Relaxed point defects in Ba2TlTaO6 (R-3)

Each is one defect in a periodic cell, named by the atoms that it adds and removes. Nearby atoms may have rearranged, and its site needn't be the most stable one. Unless it was free, the lattice is the bulk crystal's, which may come from another functional.

One O vacancy (Ba12O35Ta6Tl6, charge +2), loosely relaxed in r2SCAN:
59
Lattice="0 3.4464 9.6928 0 10.3391 0 -8.9539 5.1695 0" pbc="T T T"
O -1.592 4.162 1.08
O -4.419 4.437 1.143
O -2.828 6.779 1.15
O -4.623 9.431 1.13
O -7.454 9.481 1.065
Ba -5.86 6.882 1.231
O -5.946 11.926 1.176
Ba -8.933 11.988 1.239
Ba -3.091 12.066 1.223
O -1.395 9.878 1.259
O -7.654 14.844 1.255
Tl -0.005 3.474 2.443
Tl -2.963 8.629 2.417
Tl -5.982 13.789 2.425
Ba -3 5.172 3.645
O -7.34 7.723 3.602
Ba -5.953 10.318 3.646
O -1.456 2.345 3.65
O -0.157 5.268 3.665
O -4.525 7.594 3.728
O -1.335 7.82 3.7
O -3.146 10.435 3.714
O -7.488 12.722 3.68
O -4.28 13.004 3.709
Ba -8.947 15.442 3.708
O -6.065 5.231 3.765
Ta -5.974 6.867 4.848
Ta -0.001 6.87 4.83
Ta -2.979 12.04 4.836
Ba -0.01 3.431 5.964
O -4.665 5.998 6.021
O -1.484 6.19 5.973
O -5.939 8.516 5.986
Ba -3.014 8.594 6.037
O -7.644 11.069 5.964
O -1.646 11.116 5.999
O -4.435 11.371 5.986
O -8.771 13.633 5.977
O -2.797 13.663 6.015
Ba -5.937 13.781 6.043
O -7.476 16.562 6
Tl -8.949 15.453 7.227
Tl -2.952 5.156 7.277
Tl -6.003 10.328 7.273
Ba -5.907 6.85 8.436
Ba -3.054 12.019 8.429
Ba -8.931 12.111 8.39
O -3.133 7.025 8.506
O -1.522 9.347 8.545
O -6.025 12.22 8.463
O -4.329 9.532 8.562
O -0.133 12.18 8.554
O -4.521 14.553 8.582
O -7.335 14.723 8.576
O -1.283 4.548 8.751
O -7.539 9.536 8.78
Ta -0.019 13.673 9.615
Ta -2.965 8.595 9.674
Ta -5.971 13.77 9.67

One O vacancy (Ba12O35Ta6Tl6), loosely relaxed in r2SCAN:
59
Lattice="0 3.4464 9.6928 0 10.3391 0 -8.9539 5.1695 0" pbc="T T T"
O -4.465 4.499 1.136
O -2.899 6.872 1.088
O -4.614 9.466 1.145
O -5.843 12.025 1.115
O -1.687 4.361 1.178
Ba -5.817 6.892 1.216
O -7.388 9.714 1.153
Ba -3.094 12.09 1.219
O -7.676 14.785 1.25
Ba -0.013 6.712 1.271
O -1.428 9.875 1.253
Tl -8.911 8.006 1.981
Tl -2.966 8.641 2.424
Tl -5.987 13.804 2.427
Ba -2.896 5.1 3.609
Ba -6.035 10.278 3.603
O -6.123 5.249 3.742
O -0.115 5.272 3.701
O -4.457 7.544 3.74
O -7.241 7.836 3.746
O -1.317 7.819 3.681
Ba -0.007 10.238 3.734
O -3.18 10.427 3.725
O -7.468 12.735 3.705
O -4.302 13.027 3.726
O -1.529 2.385 3.783
Ta -5.955 6.877 4.842
Ta -8.952 12 4.803
Ta -2.993 12.04 4.845
Ba -8.952 8.585 5.824
O -4.646 5.936 6.035
O -1.487 6.2 5.976
Ba -3.012 8.588 6.043
O -7.657 11.081 6.009
O -1.702 11.057 6.027
O -4.501 11.398 6.009
O -8.784 13.648 5.988
Ba -5.945 13.786 6.047
O -7.463 16.559 6.01
O -5.828 8.473 6.052
O -2.812 13.626 6.073
Tl 0 10.304 7.23
Tl -2.955 5.153 7.275
Tl -5.996 10.327 7.269
Ba -8.929 12.119 8.336
Ba -5.914 6.881 8.439
Ba -3.055 12.039 8.435
O -3.118 7.03 8.539
O -1.517 9.344 8.545
O -4.35 9.561 8.548
O -6.086 12.218 8.523
O -0.171 12.212 8.551
O -4.475 14.521 8.56
O -7.307 14.766 8.552
O -1.286 4.569 8.737
O -7.51 9.489 8.76
Ta -0.027 13.703 9.631
Ta -2.962 8.617 9.686
Ta -5.98 13.8 9.688

One O vacancy (Ba12O35Ta6Tl6, charge +1, atomic moments summing to 0.8 μB), loosely relaxed in r2SCAN:
59
Lattice="0 3.4464 9.6928 0 10.3391 0 -8.9539 5.1695 0" pbc="T T T"
O -1.682 4.31 1.144
O -4.459 4.487 1.131
O -2.872 6.848 1.101
O -4.619 9.453 1.131
O -7.406 9.673 1.114
O -5.864 12.005 1.119
Ba -0.002 6.776 1.24
Ba -5.865 6.891 1.23
Ba -3.078 12.091 1.225
O -1.415 9.875 1.252
O -7.67 14.828 1.256
Tl -8.944 8.401 2.275
Tl -2.969 8.632 2.42
Tl -5.986 13.797 2.422
Ba -2.944 5.13 3.623
Ba -5.988 10.3 3.619
O -6.111 5.241 3.744
O -0.113 5.216 3.653
O -4.478 7.554 3.742
O -7.256 7.824 3.733
O -1.32 7.777 3.666
Ba -0.008 10.244 3.711
O -3.15 10.42 3.722
O -7.479 12.709 3.68
O -4.296 13.006 3.722
O -1.508 2.376 3.768
Ta -8.951 11.984 4.795
Ta -5.949 6.859 4.857
Ta -2.999 12.03 4.856
Ba -0.005 3.411 5.904
O -4.646 5.93 6.021
O -1.477 6.147 5.95
Ba -3 8.576 6.037
O -7.643 11.051 5.968
O -1.682 11.067 6.02
O -4.48 11.368 5.998
O -8.797 13.605 5.966
Ba -5.95 13.77 6.038
O -7.467 16.537 6.002
O -5.854 8.461 6.057
O -2.816 13.62 6.065
Tl 0 10.281 7.221
Tl -2.946 5.153 7.274
Tl -6.007 10.323 7.271
Ba -5.911 6.865 8.44
Ba -3.052 12.032 8.438
Ba -8.927 12.112 8.371
O -3.126 7.043 8.51
O -1.524 9.351 8.54
O -6.072 12.231 8.49
O -0.14 12.216 8.541
O -7.311 14.758 8.546
O -4.354 9.569 8.553
O -4.479 14.536 8.559
O -1.287 4.578 8.76
O -7.533 9.54 8.783
Ta -0.022 13.697 9.625
Ta -2.984 8.625 9.67
Ta -5.96 13.801 9.667

One O vacancy (Ba12O35Ta6Tl6, charge +2), relaxed in HSE06:
59
Lattice="0 3.4464 9.6928 0 10.3391 0 -8.9539 5.1695 0" pbc="T T T"
O -1.59 4.174 1.081
O -4.417 4.435 1.147
O -4.61 9.434 1.123
O -7.451 9.478 1.074
O -2.841 6.78 1.151
Ba -5.855 6.877 1.225
O -5.946 11.93 1.171
Ba -8.936 11.976 1.239
Ba -3.092 12.065 1.22
O -7.65 14.836 1.249
O -1.388 9.863 1.262
Tl -2.96 8.631 2.418
Tl -5.979 13.788 2.426
Tl -0.014 3.507 2.464
O -1.473 2.36 3.641
O -7.351 7.721 3.602
Ba -5.946 10.321 3.641
Ba -3.009 5.182 3.651
O -0.153 5.284 3.682
O -4.532 7.611 3.718
O -1.342 7.817 3.706
O -3.137 10.432 3.721
O -7.495 12.738 3.681
O -4.291 12.997 3.719
Ba -8.944 15.443 3.712
O -6.062 5.238 3.751
Ta -5.971 6.867 4.844
Ta 0 6.884 4.837
Ta -2.982 12.04 4.838
O -4.654 6.002 6.016
O -1.471 6.187 5.981
O -5.94 8.515 5.988
Ba -8.947 8.595 5.956
Ba -3.019 8.598 6.039
O -7.631 11.093 5.964
O -1.634 11.128 5.991
O -4.428 11.364 5.989
O -8.786 13.642 5.982
O -2.791 13.669 6.011
Ba -5.937 13.774 6.037
O -7.461 16.543 5.999
Tl -8.95 15.454 7.229
Tl -2.946 5.159 7.279
Tl -6.001 10.327 7.272
Ba -5.895 6.839 8.437
Ba -3.075 11.999 8.417
Ba -8.933 12.107 8.389
O -3.122 7.026 8.505
O -1.527 9.348 8.548
O -6.023 12.21 8.471
O -4.339 9.524 8.567
O -0.134 12.17 8.552
O -4.522 14.551 8.571
O -7.34 14.707 8.574
O -1.296 4.528 8.754
O -7.552 9.539 8.775
Ta -0.023 13.66 9.612
Ta -2.971 8.596 9.673
Ta -5.972 13.768 9.67

One O vacancy (Ba12O35Ta6Tl6, charge +1, atomic moments summing to 0.8 μB), loosely relaxed in HSE06:
59
Lattice="0 3.4464 9.6928 0 10.3391 0 -8.9539 5.1695 0" pbc="T T T"
O -1.681 4.313 1.143
O -4.458 4.489 1.132
O -2.881 6.852 1.102
O -4.614 9.459 1.128
O -7.402 9.668 1.112
O -5.871 12.011 1.116
Ba -0.004 6.759 1.242
Ba -5.858 6.886 1.223
Ba -3.081 12.082 1.22
O -1.41 9.867 1.257
O -7.667 14.824 1.254
Tl -8.938 8.444 2.301
Tl -2.967 8.635 2.418
Tl -5.98 13.798 2.423
Ba -2.955 5.138 3.623
Ba -5.984 10.301 3.616
O -6.1 5.243 3.737
O -0.115 5.223 3.664
O -4.485 7.568 3.734
O -7.258 7.816 3.729
O -1.326 7.777 3.672
Ba -0.002 10.245 3.711
O -3.148 10.415 3.729
O -7.486 12.716 3.676
O -4.301 12.999 3.728
O -1.514 2.379 3.757
Ta -8.951 11.992 4.799
Ta -5.948 6.86 4.855
Ta -3 12.03 4.857
Ba -8.949 8.573 5.894
O -4.636 5.94 6.02
O -1.47 6.148 5.959
Ba -3.009 8.585 6.039
O -7.635 11.065 5.968
O -1.669 11.075 6.012
O -4.473 11.36 6.001
O -8.805 13.61 5.971
Ba -5.946 13.771 6.036
O -7.458 16.524 5.999
O -5.861 8.46 6.06
O -2.81 13.624 6.062
Tl -8.95 15.449 7.221
Tl -2.944 5.153 7.278
Tl -6.003 10.324 7.271
Ba -5.903 6.856 8.439
Ba -3.072 12.014 8.427
Ba -8.93 12.104 8.369
O -3.121 7.047 8.509
O -1.523 9.353 8.544
O -6.065 12.228 8.495
O -0.146 12.206 8.543
O -7.314 14.749 8.544
O -4.361 9.563 8.555
O -4.481 14.542 8.559
O -1.297 4.564 8.765
O -7.543 9.543 8.781
Ta -0.028 13.686 9.623
Ta -2.987 8.625 9.67
Ta -5.964 13.801 9.667

One O vacancy (Ba12O35Ta6Tl6), relaxed in HSE06:
59
Lattice="0 3.4464 9.6928 0 10.3391 0 -8.9539 5.1695 0" pbc="T T T"
O -4.465 4.501 1.138
O -2.901 6.876 1.092
O -4.607 9.471 1.138
O -7.377 9.719 1.147
O -5.841 12.035 1.111
O -1.693 4.362 1.173
Ba -5.811 6.881 1.206
Ba -3.098 12.077 1.212
O -7.674 14.784 1.248
Ba -0.013 6.695 1.278
O -1.425 9.866 1.253
Tl -8.903 8.022 1.99
Tl -2.966 8.642 2.424
Tl -5.983 13.804 2.427
Ba -2.897 5.103 3.607
Ba -6.042 10.282 3.599
O -6.114 5.245 3.744
O -0.121 5.283 3.714
O -4.465 7.55 3.733
O -1.323 7.821 3.691
O -3.183 10.417 3.737
O -7.478 12.742 3.701
O -4.308 13.018 3.731
Ba -8.952 15.4 3.728
O -1.539 2.382 3.777
O -7.237 7.828 3.751
Ta 0.001 6.839 4.81
Ta -5.953 6.873 4.843
Ta -2.998 12.037 4.847
Ba -8.949 8.584 5.807
O -4.637 5.941 6.036
O -1.481 6.203 5.99
Ba -3.02 8.593 6.045
O -7.649 11.092 6.007
O -1.69 11.067 6.02
O -4.494 11.39 6.018
O -8.788 13.656 5.993
Ba -5.939 13.783 6.044
O -7.457 16.55 6.012
O -5.831 8.47 6.056
O -2.809 13.631 6.065
Tl -8.951 15.476 7.234
Tl -2.953 5.155 7.275
Tl -5.995 10.329 7.27
Ba -8.932 12.108 8.331
Ba -5.907 6.872 8.438
Ba -3.071 12.024 8.425
O -3.118 7.039 8.535
O -1.518 9.348 8.548
O -6.083 12.222 8.525
O -4.361 9.564 8.551
O -0.172 12.21 8.556
O -4.469 14.531 8.562
O -7.307 14.764 8.551
O -1.294 4.557 8.74
O -7.52 9.492 8.756
Ta -0.027 13.699 9.632
Ta -2.969 8.621 9.684
Ta -5.979 13.805 9.684
